Relaxed structures: F-43m GaP(111)B on Pc Ag2ZnSiS4(010)

8 cells of GaP(111)B on 2 of Ag2ZnSiS4(010), with [10-1] along [101]; the film is strained by +2.3% and −3.8% in the plane and +0.4% along its normal. The learned potential PET-MAD placed the film on the substrate, for up to three pairs of terminations. DFT then relaxed up to 6 Å on each side of the interface, with the rest of the substrate held and the rest of the film rigid, and the same atoms of each slab alone.

The interface (24 Ag, 64 Ga, 64 P, 48 S, 12 Si and 12 Zn atoms), relaxed in r2SCAN+rVV10:
224
Lattice="-0.0649 7.8577 0 -12.8041 0 0 0 0 56" pbc="T T F"
S -9.111 6.219 6.68
S -2.709 6.219 6.68
S -8.763 1.838 7.004
S -2.361 1.838 7.004
S -11.722 0.064 7.607
S -5.319 0.064 7.607
Ag -6.874 5.83 7.56
Ag -0.472 5.83 7.56
Zn -6.648 1.883 7.745
Zn -0.246 1.883 7.745
Si -9.566 0.031 7.82
Si -3.163 0.031 7.82
Ag -9.454 4.118 8.033
Ag -3.052 4.118 8.033
S -12.057 3.829 8.378
S -5.655 3.829 8.378
S -9.016 7.838 9.906
S -2.614 7.838 9.906
Ag -6.467 7.834 9.961
Ag -0.065 7.834 9.961
Si -12.796 3.986 10.383
Si -6.394 3.986 10.383
S -8.525 4.074 10.452
S -2.123 4.074 10.452
Ag -9.718 1.981 11.217
Ag -3.316 1.981 11.217
S -11.953 5.757 11.208
S -5.551 5.757 11.208
Zn -9.613 5.993 11.158
Zn -3.211 5.993 11.158
S -12.208 2.172 11.353
S -5.806 2.172 11.353
S -9.026 6.128 13.43
S -2.624 6.128 13.43
S -8.75 1.79 13.586
S -2.348 1.79 13.586
Zn -6.426 2.027 13.602
Zn -0.024 2.027 13.602
Ag -6.543 5.905 13.564
Ag -0.141 5.905 13.564
S -11.713 0.139 14.355
S -5.311 0.139 14.355
Si -9.587 0.037 14.454
Si -3.185 0.037 14.454
Ag -9.635 3.929 14.658
Ag -3.233 3.929 14.658
S -12.156 3.872 14.83
S -5.754 3.872 14.83
S -8.988 7.801 16.48
S -2.586 7.801 16.48
Ag -6.402 0 16.652
Ag 0 0 16.652
Si -12.821 3.966 16.856
Si -6.419 3.966 16.856
S -8.544 4.068 16.956
S -2.143 4.068 16.956
Ag -9.712 1.976 17.747
Ag -3.31 1.976 17.747
S -11.983 5.719 17.724
S -5.581 5.719 17.724
Zn -9.659 5.955 17.708
Zn -3.257 5.955 17.708
S -12.194 2.199 17.881
S -5.792 2.199 17.881
S -9.09 6.137 19.996
Ag -6.638 6.133 20
S -2.696 6.146 19.996
Ag -0.245 6.113 19.999
Zn -6.443 2.105 20.116
Zn -0.042 2.107 20.117
S -8.754 1.778 20.159
S -2.353 1.786 20.16
S -11.72 0.225 20.83
S -5.32 0.233 20.857
Si -9.612 0.045 21.054
Si -3.21 0.055 21.06
Ag -9.689 3.913 21.166
Ag -3.298 3.922 21.16
S -12.204 4.041 21.168
S -5.812 4.046 21.164
Ag -6.609 7.545 23.008
Ag -0.206 7.473 22.952
S -9.1 7.75 23.132
S -2.685 7.756 23.134
Si -12.796 4.013 23.206
Si -6.39 4.025 23.205
S -8.536 4.022 23.436
S -2.139 4.021 23.427
S -12.033 2.098 23.874
S -5.62 2.123 23.901
S -12.033 5.626 24.301
S -5.628 5.646 24.288
Zn -9.678 5.822 24.481
Zn -3.273 5.826 24.476
Ag -9.438 1.952 24.689
Ag -3.008 1.958 24.706
Ga -6.984 2.023 25.715
Ga -0.55 1.989 25.713
P -9.654 5.926 26.872
P -3.25 5.926 26.868
P -6.432 0.164 27.149
P -9.465 1.975 27.131
P -3.067 1.973 27.139
P -0.027 0.159 27.172
P -6.478 3.806 27.225
P -0.071 3.792 27.216
Ga -10.582 0.014 27.803
Ga -4.186 0.011 27.798
Ga -10.61 3.946 27.787
Ga -4.21 3.948 27.783
Ga -7.522 5.918 27.765
Ga -1.117 5.904 27.758
Ga -7.439 1.959 28.357
Ga -1.046 1.964 28.361
P -10.61 3.949 30.198
P -4.209 3.951 30.197
P -7.427 5.908 30.184
P -1.024 5.904 30.18
P -10.647 7.855 30.207
P -4.246 7.853 30.203
P -7.42 1.967 30.589
P -1.02 1.968 30.594
Ga -11.56 1.97 31.082
Ga -5.156 1.969 31.081
Ga -8.467 3.998 31.097
Ga -2.067 3.999 31.098
Ga -11.661 5.895 31.05
Ga -5.259 5.895 31.051
Ga -8.503 7.792 31.104
Ga -2.101 7.789 31.102
P -11.605 1.963 33.442
P -5.203 1.963 33.442
P -8.421 3.928 33.442
P -2.018 3.928 33.442
P -11.638 5.892 33.442
P -5.236 5.892 33.442
P -8.453 7.856 33.442
P -2.051 7.856 33.442
Ga -9.433 1.959 34.239
Ga -3.031 1.959 34.239
Ga -12.65 3.924 34.239
Ga -6.248 3.924 34.239
Ga -9.465 5.888 34.239
Ga -3.063 5.888 34.239
Ga -12.683 7.853 34.239
Ga -6.28 7.853 34.239
P -9.471 1.963 36.592
P -3.069 1.963 36.592
P -12.689 3.928 36.592
P -6.287 3.928 36.592
P -9.504 5.892 36.592
P -3.102 5.892 36.592
P -12.721 7.856 36.592
P -6.319 7.856 36.592
Ga -7.299 1.959 37.39
Ga -0.897 1.959 37.39
Ga -10.516 3.924 37.39
Ga -4.114 3.924 37.39
Ga -7.331 5.888 37.39
Ga -0.929 5.888 37.39
Ga -10.548 7.853 37.39
Ga -4.146 7.853 37.39
P -7.337 1.963 39.743
P -0.935 1.963 39.743
P -10.555 3.928 39.743
P -4.152 3.928 39.743
P -7.37 5.892 39.743
P -0.968 5.892 39.743
P -10.587 7.856 39.743
P -4.185 7.856 39.743
Ga -11.567 1.959 40.54
Ga -5.165 1.959 40.54
Ga -8.382 3.924 40.54
Ga -1.98 3.924 40.54
Ga -11.599 5.888 40.54
Ga -5.197 5.888 40.54
Ga -8.415 7.853 40.54
Ga -2.013 7.853 40.54
P -11.605 1.963 42.893
P -5.203 1.963 42.893
P -8.421 3.928 42.893
P -2.018 3.928 42.893
P -11.638 5.892 42.893
P -5.236 5.892 42.893
P -8.453 7.856 42.893
P -2.051 7.856 42.893
Ga -9.433 1.959 43.691
Ga -3.031 1.959 43.691
Ga -12.65 3.924 43.691
Ga -6.248 3.924 43.691
Ga -9.465 5.888 43.691
Ga -3.063 5.888 43.691
Ga -12.683 7.853 43.691
Ga -6.28 7.853 43.691
P -9.391 1.95 46.029
P -2.989 1.958 46.03
P -12.628 3.918 46.036
P -6.203 3.918 46.047
P -9.423 5.887 46.03
P -3.022 5.879 46.029
P -12.638 7.847 46.047
P -6.258 7.847 46.036
Ga -10.437 3.913 46.777
Ga -4.067 7.842 46.777
Ga -7.221 1.946 46.87
Ga -0.818 1.952 46.87
Ga -4.012 3.913 46.866
Ga -7.252 5.881 46.87
Ga -0.851 5.875 46.87
Ga -10.447 7.842 46.866
P -10.411 3.908 49.186
P -3.682 3.91 49.245
P -10.117 7.839 49.245
P -4.042 7.836 49.186
P -7.327 1.755 49.263
P -0.913 2.119 49.264
P -0.958 5.684 49.263
P -7.348 6.048 49.264
Ga -11.474 1.786 49.364
Ga -5.08 2.089 49.364
Ga -8.086 3.9 49.357
Ga -5.104 5.715 49.364
Ga -11.515 6.018 49.364
Ga -1.716 7.828 49.357

The strained slab of F-43m GaP(111)B alone (64 Ga and 64 P atoms), relaxed in r2SCAN+rVV10:
128
Lattice="-0.0649 7.8577 0 -12.8041 0 0 0 0 38.4" pbc="T T F"
Ga -7.338 1.981 7.461
Ga -0.936 1.981 7.461
P -9.646 5.912 8.293
P -3.244 5.912 8.294
P -12.785 0.157 8.742
P -6.383 0.157 8.742
P -9.415 1.982 8.68
P -3.013 1.982 8.681
P -12.815 3.821 8.737
P -6.413 3.82 8.737
Ga -10.522 4.012 9.311
Ga -4.12 4.011 9.311
Ga -7.573 5.913 9.281
Ga -1.171 5.913 9.281
Ga -10.555 7.802 9.311
Ga -4.152 7.802 9.312
Ga -7.401 1.986 9.96
Ga -0.999 1.987 9.96
P -10.538 0.008 11.739
P -4.136 0.008 11.74
P -10.571 3.945 11.739
P -4.169 3.945 11.74
P -7.375 5.908 11.719
P -0.973 5.908 11.719
P -7.359 1.98 12.176
P -0.957 1.98 12.176
Ga -11.487 1.972 12.638
Ga -5.085 1.972 12.638
Ga -8.431 4.018 12.643
Ga -2.029 4.019 12.643
Ga -11.611 5.9 12.593
Ga -5.209 5.9 12.593
Ga -8.462 7.786 12.642
Ga -2.06 7.786 12.642
P -8.327 0.005 14.989
P -1.925 0.005 14.989
P -11.544 1.97 14.989
P -5.142 1.97 14.989
P -8.359 3.934 14.989
P -1.957 3.934 14.989
P -11.577 5.899 14.989
P -5.175 5.899 14.989
Ga -12.556 0.002 15.787
Ga -6.154 0.002 15.787
Ga -9.372 1.966 15.787
Ga -2.97 1.966 15.787
Ga -12.589 3.93 15.787
Ga -6.187 3.93 15.787
Ga -9.404 5.895 15.787
Ga -3.002 5.895 15.787
P -12.595 0.005 18.14
P -6.193 0.005 18.14
P -9.41 1.97 18.14
P -3.008 1.97 18.14
P -12.627 3.934 18.14
P -6.225 3.934 18.14
P -9.443 5.899 18.14
P -3.041 5.899 18.14
Ga -10.422 0.002 18.938
Ga -4.02 0.002 18.938
Ga -7.238 1.966 18.938
Ga -0.836 1.966 18.938
Ga -10.455 3.93 18.938
Ga -4.053 3.93 18.938
Ga -7.27 5.895 18.938
Ga -0.868 5.895 18.938
P -10.461 0.005 21.29
P -4.059 0.005 21.29
P -7.276 1.97 21.29
P -0.874 1.97 21.29
P -10.493 3.934 21.29
P -4.091 3.934 21.29
P -7.309 5.899 21.29
P -0.907 5.899 21.29
Ga -8.288 0.002 22.088
Ga -1.886 0.002 22.088
Ga -11.506 1.966 22.088
Ga -5.104 1.966 22.088
Ga -8.321 3.93 22.088
Ga -1.919 3.93 22.088
Ga -11.538 5.895 22.088
Ga -5.136 5.895 22.088
P -8.327 0.005 24.441
P -1.925 0.005 24.441
P -11.544 1.97 24.441
P -5.142 1.97 24.441
P -8.359 3.934 24.441
P -1.957 3.934 24.441
P -11.577 5.899 24.441
P -5.175 5.899 24.441
Ga -12.556 0.002 25.239
Ga -6.154 0.002 25.239
Ga -9.372 1.966 25.239
Ga -2.97 1.966 25.239
Ga -12.589 3.93 25.239
Ga -6.187 3.93 25.239
Ga -9.404 5.895 25.239
Ga -3.002 5.895 25.239
P -9.33 1.957 27.577
P -2.928 1.965 27.578
P -12.567 3.925 27.584
P -6.142 3.925 27.595
P -9.362 5.894 27.578
P -2.96 5.885 27.577
P -12.577 7.854 27.595
P -6.197 7.854 27.584
Ga -10.375 3.92 28.325
Ga -4.006 7.849 28.325
Ga -7.159 1.952 28.417
Ga -0.757 1.959 28.417
Ga -3.951 3.92 28.414
Ga -7.191 5.888 28.417
Ga -0.79 5.881 28.417
Ga -10.386 7.849 28.414
P -10.35 3.914 30.734
P -3.98 7.843 30.734
P -7.266 1.762 30.811
P -0.852 2.126 30.812
P -3.621 3.917 30.792
P -0.897 5.691 30.811
P -7.286 6.054 30.812
P -10.055 7.846 30.792
Ga -11.413 1.792 30.912
Ga -5.019 2.095 30.912
Ga -8.024 3.906 30.905
Ga -5.043 5.721 30.912
Ga -11.454 6.024 30.912
Ga -1.655 7.835 30.905

The interface (24 Ag, 64 Ga, 64 P, 48 S, 12 Si and 12 Zn atoms), relaxed in r2SCAN+rVV10:
224
Lattice="-0.0649 7.8577 0 -12.8041 0 0 0 0 57.6" pbc="T T F"
S -9.111 6.219 6.528
S -2.709 6.219 6.528
S -8.763 1.838 6.851
S -2.361 1.838 6.851
Ag -6.874 5.83 7.407
Ag -0.472 5.83 7.407
S -11.722 0.064 7.454
S -5.319 0.064 7.454
Zn -6.648 1.883 7.592
Zn -0.246 1.883 7.592
Si -9.566 0.031 7.667
Si -3.163 0.031 7.667
Ag -9.454 4.118 7.88
Ag -3.052 4.118 7.88
S -12.057 3.829 8.225
S -5.655 3.829 8.225
S -9.016 7.838 9.754
Ag -6.467 7.834 9.808
S -2.614 7.838 9.754
Ag -0.065 7.834 9.808
Si -12.796 3.986 10.231
Si -6.394 3.986 10.231
S -8.525 4.074 10.3
S -2.123 4.074 10.3
Zn -9.613 5.993 11.005
Zn -3.211 5.993 11.005
Ag -9.718 1.981 11.065
Ag -3.316 1.981 11.065
S -11.953 5.757 11.055
S -5.551 5.757 11.055
S -12.208 2.172 11.2
S -5.806 2.172 11.2
S -9.026 6.128 13.277
S -2.624 6.128 13.277
S -8.75 1.79 13.434
S -2.348 1.79 13.434
Zn -6.426 2.027 13.45
Zn -0.024 2.027 13.45
Ag -6.543 5.905 13.411
Ag -0.141 5.905 13.411
S -11.713 0.139 14.202
S -5.311 0.139 14.202
Si -9.587 0.037 14.301
Si -3.185 0.037 14.301
Ag -9.635 3.929 14.505
Ag -3.233 3.929 14.505
S -12.156 3.872 14.677
S -5.754 3.872 14.677
S -8.988 7.801 16.328
S -2.586 7.801 16.328
Ag -6.402 0 16.5
Ag 0 0 16.5
Si -12.821 3.966 16.704
Si -6.419 3.966 16.704
S -8.544 4.068 16.803
S -2.143 4.068 16.803
Ag -9.712 1.976 17.594
Ag -3.31 1.976 17.594
S -11.983 5.719 17.571
S -5.581 5.719 17.571
Zn -9.659 5.955 17.555
Zn -3.257 5.955 17.555
S -12.194 2.199 17.728
S -5.792 2.199 17.728
S -9.05 6.155 19.773
S -2.581 6.162 19.779
Ag -6.558 5.993 19.926
Ag -0.081 6.052 19.937
S -8.732 1.742 19.957
S -2.331 1.797 19.958
Zn -6.401 1.984 19.979
Zn -0.016 2.07 19.997
S -5.289 0.141 20.834
Ag -9.668 3.925 20.797
Si -9.591 0.029 20.872
Si -3.154 0.044 20.851
S -11.73 0.234 20.938
Ag -3.263 3.967 20.895
S -5.757 3.888 21.077
S -12.151 3.964 21.242
S -8.908 7.639 22.846
S -2.499 7.773 22.858
S -8.558 3.984 23.076
Si -6.39 3.974 23.118
S -2.173 4.068 23.203
Si -0.082 4.307 23.21
Ag -6.266 0.138 23.256
Ag -12.732 0.468 23.333
Ag -3.414 1.923 24.024
S -5.591 5.695 24.033
Zn -9.655 5.766 24.037
Zn -3.258 5.901 24.098
Ag -9.072 1.849 24.223
S -12.042 6.007 24.169
S -5.879 2.36 24.353
S -12.055 2.717 24.469
P -2.725 1.734 26.397
P -9.104 5.531 26.383
P -2.552 5.888 26.396
P -6.061 7.673 26.413
P -9.465 1.326 26.53
P -12.432 3.325 26.505
Ga -1.882 3.743 27.18
Ga -11.213 5.196 27.234
Ga -8.721 3.374 27.326
Ga -1.4 7.856 27.289
Ga -11.721 1.19 27.371
Ga -4.63 6.187 27.381
Ga -8.155 7.492 27.4
Ga -4.698 1.35 27.456
P -8.168 3.589 29.608
P -1.748 3.657 29.58
P -11.433 5.564 29.571
P -4.984 5.575 29.62
P -1.792 7.593 29.64
P -11.406 1.623 29.679
P -4.968 1.718 29.719
P -8.23 7.511 29.717
Ga -10.375 3.599 30.427
Ga -3.895 3.662 30.45
Ga -7.169 5.574 30.44
Ga -0.8 5.616 30.439
Ga -10.421 7.534 30.449
Ga -3.973 7.571 30.445
Ga -7.165 1.63 30.458
Ga -0.764 1.69 30.476
P -7.165 1.666 32.802
P -0.763 1.666 32.802
P -10.382 3.63 32.802
P -3.98 3.63 32.802
P -7.197 5.595 32.802
P -0.795 5.595 32.802
P -10.415 7.559 32.802
P -4.013 7.559 32.802
Ga -9.337 1.67 33.599
Ga -2.935 1.67 33.599
Ga -12.555 3.634 33.599
Ga -6.153 3.634 33.599
Ga -9.37 5.598 33.599
Ga -2.968 5.598 33.599
Ga -12.587 7.563 33.599
Ga -6.185 7.563 33.599
P -9.299 1.666 35.952
P -2.897 1.666 35.952
P -12.516 3.63 35.952
P -6.114 3.63 35.952
P -9.331 5.595 35.952
P -2.929 5.595 35.952
P -12.549 7.559 35.952
P -6.147 7.559 35.952
Ga -11.471 1.67 36.75
Ga -5.069 1.67 36.75
Ga -8.287 3.634 36.75
Ga -1.885 3.634 36.75
Ga -11.504 5.598 36.75
Ga -5.102 5.598 36.75
Ga -8.319 7.563 36.75
Ga -1.917 7.563 36.75
P -11.433 1.666 39.103
P -5.031 1.666 39.103
P -8.248 3.63 39.103
P -1.846 3.63 39.103
P -11.465 5.595 39.103
P -5.063 5.595 39.103
P -8.281 7.559 39.103
P -1.879 7.559 39.103
Ga -7.203 1.67 39.901
Ga -0.801 1.67 39.901
Ga -10.421 3.634 39.901
Ga -4.019 3.634 39.901
Ga -7.236 5.598 39.901
Ga -0.834 5.598 39.901
Ga -10.453 7.563 39.901
Ga -4.051 7.563 39.901
P -7.165 1.666 42.254
P -0.763 1.666 42.254
P -10.382 3.63 42.254
P -3.98 3.63 42.254
P -7.197 5.595 42.254
P -0.795 5.595 42.254
P -10.415 7.559 42.254
P -4.013 7.559 42.254
Ga -9.337 1.67 43.051
Ga -2.935 1.67 43.051
Ga -12.555 3.634 43.051
Ga -6.153 3.634 43.051
Ga -9.37 5.598 43.051
Ga -2.968 5.598 43.051
Ga -12.587 7.563 43.051
Ga -6.185 7.563 43.051
P -2.907 1.675 45.393
P -12.626 3.574 45.392
P -6.226 3.706 45.392
P -9.341 5.604 45.393
P -6.257 7.503 45.392
P -12.661 7.635 45.392
P -9.366 1.675 45.459
P -2.996 5.604 45.459
Ga -5.161 1.682 45.804
Ga -11.595 5.611 45.804
Ga -11.519 1.681 46.327
Ga -8.383 3.627 46.316
Ga -1.98 3.663 46.314
Ga -5.149 5.609 46.327
Ga -8.415 7.592 46.314
Ga -2.013 7.555 46.316
P -5.195 1.688 48.019
P -11.63 5.617 48.019
P -11.469 1.688 48.793
P -8.44 3.6 48.778
P -2.03 3.692 48.773
P -5.099 5.617 48.793
P -2.07 7.529 48.778
P -8.464 7.62 48.773
Ga -0.925 1.687 48.967
Ga -7.359 5.616 48.967
Ga -4.304 0.07 49.433
Ga -7.021 1.686 49.435
Ga -4.322 3.314 49.432
Ga -10.738 3.999 49.433
Ga -0.652 5.615 49.435
Ga -10.757 7.242 49.432
P -5.213 1.694 51.111
P -11.647 5.623 51.111

The strained slab of F-43m GaP(111)B alone (64 Ga and 64 P atoms), relaxed in r2SCAN+rVV10:
128
Lattice="-0.0649 7.8577 0 -12.8041 0 0 0 0 38.4" pbc="T T F"
P -2.751 1.698 6.848
P -12.508 3.608 6.814
P -9.184 5.626 6.847
P -6.141 7.536 6.813
P -9.156 1.598 6.852
P -2.789 5.526 6.854
Ga -4.743 1.21 7.844
Ga -11.157 2.084 7.843
Ga -8.598 3.618 7.841
Ga -11.175 5.14 7.844
Ga -4.79 6.013 7.843
Ga -2.231 7.547 7.843
Ga -1.792 3.616 7.867
Ga -8.228 7.545 7.867
P -11.409 1.625 10.14
P -5.005 1.678 10.138
P -11.44 5.606 10.138
P -5.04 5.553 10.14
P -8.155 3.617 10.155
P -1.802 3.616 10.198
P -8.237 7.545 10.198
P -1.787 7.546 10.155
Ga -10.375 3.621 10.934
Ga -4.006 7.55 10.934
Ga -7.172 1.639 10.961
Ga -0.772 1.676 10.962
Ga -3.97 3.621 10.954
Ga -7.206 5.605 10.962
Ga -0.803 5.568 10.961
Ga -10.405 7.55 10.954
P -7.191 1.658 13.307
P -0.788 1.658 13.307
P -10.408 3.623 13.307
P -4.006 3.623 13.307
P -7.223 5.587 13.307
P -0.821 5.587 13.307
P -10.44 7.552 13.307
P -4.038 7.552 13.307
Ga -9.363 1.662 14.105
Ga -2.961 1.662 14.105
Ga -12.58 3.627 14.105
Ga -6.178 3.627 14.105
Ga -9.396 5.591 14.105
Ga -2.993 5.591 14.105
Ga -12.613 7.556 14.105
Ga -6.211 7.556 14.105
P -9.325 1.658 16.458
P -2.923 1.658 16.458
P -12.542 3.623 16.458
P -6.14 3.623 16.458
P -9.357 5.587 16.458
P -2.955 5.587 16.458
P -12.574 7.552 16.458
P -6.172 7.552 16.458
Ga -11.497 1.662 17.256
Ga -5.095 1.662 17.256
Ga -8.312 3.627 17.256
Ga -1.91 3.627 17.256
Ga -11.53 5.591 17.256
Ga -5.128 5.591 17.256
Ga -8.345 7.556 17.256
Ga -1.943 7.556 17.256
P -11.459 1.658 19.608
P -5.057 1.658 19.608
P -8.274 3.623 19.608
P -1.872 3.623 19.608
P -11.491 5.587 19.608
P -5.089 5.587 19.608
P -8.306 7.552 19.608
P -1.904 7.552 19.608
Ga -7.229 1.662 20.406
Ga -0.827 1.662 20.406
Ga -10.446 3.627 20.406
Ga -4.044 3.627 20.406
Ga -7.262 5.591 20.406
Ga -0.86 5.591 20.406
Ga -10.479 7.556 20.406
Ga -4.077 7.556 20.406
P -7.191 1.658 22.759
P -0.788 1.658 22.759
P -10.408 3.623 22.759
P -4.006 3.623 22.759
P -7.223 5.587 22.759
P -0.821 5.587 22.759
P -10.44 7.552 22.759
P -4.038 7.552 22.759
Ga -9.363 1.662 23.557
Ga -2.961 1.662 23.557
Ga -12.58 3.627 23.557
Ga -6.178 3.627 23.557
Ga -9.396 5.591 23.557
Ga -2.993 5.591 23.557
Ga -12.613 7.556 23.557
Ga -6.211 7.556 23.557
P -2.932 1.668 25.898
P -12.652 3.567 25.897
P -6.252 3.699 25.897
P -9.367 5.597 25.898
P -6.282 7.496 25.897
P -12.687 7.628 25.897
P -9.392 1.668 25.964
P -3.022 5.597 25.964
Ga -5.187 1.675 26.31
Ga -11.621 5.604 26.31
Ga -11.544 1.673 26.832
Ga -8.409 3.619 26.821
Ga -2.006 3.655 26.819
Ga -5.175 5.602 26.832
Ga -2.039 7.548 26.821
Ga -8.441 7.584 26.819
P -5.221 1.681 28.525
P -11.656 5.61 28.525
P -11.495 1.681 29.299
P -8.466 3.593 29.283
P -2.055 3.684 29.279
P -5.125 5.61 29.299
P -2.096 7.522 29.283
P -8.49 7.613 29.279
Ga -0.95 1.68 29.472
Ga -7.385 5.609 29.472
Ga -4.33 0.063 29.939
Ga -7.047 1.679 29.941
Ga -4.348 3.306 29.937
Ga -10.764 3.992 29.939
Ga -0.677 5.607 29.941
Ga -10.782 7.235 29.937
P -5.238 1.686 31.616
P -11.673 5.615 31.616
